Relaxed surfaces of BiCs3O3 (P213)

Miller indices refer to the conventional cell with roughly a = 9.3 Å. A slab's termination, or an adsorbate's site, needn't be the most stable one. Unless it was free, the lattice is the bulk crystal's, which may come from another functional.

A (310) slab (16 Bi, 48 Cs and 48 O atoms), relaxed in r2SCAN with the first 72 atoms held:
112
Lattice="9.2641 0 0 0 29.2957 0 0 0 32.7171" pbc="T T F"
Bi 6.882 0.084 12.442
Cs 2.153 14.855 12.503
O 6.982 12.657 12.637
O 2.283 26.637 12.86
O 6.915 27.56 13.405
O 6.544 19.918 13.456
O 2.349 12.245 13.627
Cs 6.785 10.047 13.761
Bi 2.25 24.818 13.823
Bi 2.382 10.212 13.948
Cs 4.34 3.299 14.049
O 0.352 9.88 14.024
Cs 9.009 17.9 14.026
O 4.28 24.507 13.961
Cs 7.112 24.798 14.071
Cs 0.255 2.768 14.187
Cs 4.924 17.393 14.234
O 7.353 15.301 14.252
O 2.72 0.812 14.942
Cs 4.887 13.344 15.007
Cs 0.292 28.015 14.96
Cs 8.972 12.814 15.145
Cs 2.48 20.61 15.123
Bi 7.014 5.901 15.246
O 4.984 6.232 15.17
O 8.912 20.901 15.233
Cs 4.377 27.508 15.168
Cs 2.153 6.066 15.433
Bi 6.882 20.591 15.371
O 6.982 3.868 15.567
O 1.912 25.491 15.738
O 2.283 17.848 15.789
O 6.915 18.772 16.334
O 6.544 11.129 16.385
O 2.349 3.456 16.557
Cs 6.785 1.258 16.691
Bi 2.25 16.029 16.752
Bi 2.382 1.423 16.878
O 4.28 15.718 16.89
O 0.352 1.092 16.954
Cs 9.009 9.111 16.955
Cs 7.112 16.009 17.001
Cs 4.34 23.806 16.979
Cs 0.255 23.275 17.117
O 7.353 6.512 17.182
Cs 4.924 8.604 17.163
Cs 4.887 4.556 17.936
Cs 0.292 19.227 17.89
O 2.72 21.319 17.871
Cs 8.972 4.025 18.074
Cs 2.48 11.822 18.052
Cs 4.377 18.72 18.098
O 4.984 26.739 18.099
O 8.912 12.113 18.163
Bi 7.014 26.408 18.175
Bi 6.882 11.802 18.301
Cs 2.153 26.573 18.362
O 6.982 24.375 18.496
O 2.283 9.059 18.719
O 1.912 16.702 18.668
O 6.544 2.34 19.315
O 6.915 9.983 19.264
O 2.349 23.963 19.486
Cs 6.785 21.765 19.62
Bi 2.25 7.24 19.682
O 4.28 6.93 19.82
Bi 2.382 21.93 19.808
Cs 9.009 0.323 19.885
Cs 7.112 7.221 19.931
O 0.352 21.599 19.883
O 7.353 27.019 20.112
Cs 4.924 29.111 20.093
Cs 4.701 21.102 7.724
Cs 9.057 19.862 8.111
O 2.367 20.349 8.958
Bi 6.944 23.444 9.333
O 4.887 23.504 9.378
O 7.064 21.378 9.529
Cs 2.18 23.118 9.929
O 6.637 28.545 10.626
Bi 2.304 19.274 10.741
O 0.278 18.889 10.792
Cs 6.719 18.799 10.916
Cs 8.856 26.792 10.97
Cs 4.437 12.011 11.214
O 7.348 24.086 11.248
Cs 4.938 26.208 11.153
Cs 0.253 11.035 11.349
O 2.75 9.851 11.985
O 2.395 20.906 11.965
Cs 2.405 0.02 12.129
Cs 4.985 22.149 12.225
Bi 6.949 14.692 12.32
O 4.894 14.889 12.31
Cs 8.871 21.587 12.273
O 8.932 0.42 12.556
Cs 2.416 3.212 20.803
Cs 0.18 10.402 20.764
Cs 9.147 24.504 20.888
Cs 4.74 25.234 20.857
O 8.95 3.143 21.083
Bi 6.908 2.989 21.241
Cs 4.359 9.522 21.224
O 2.333 0.5 21.539
O 1.86 8.126 21.461
O 6.881 1.173 22.257
Bi 2.222 27.968 22.526
O 4.267 27.631 22.636
Cs 7.122 27.737 22.842
Cs 0.198 1.763 23.723
Cs 4.397 0.887 24.099
O 1.843 28.841 24.307
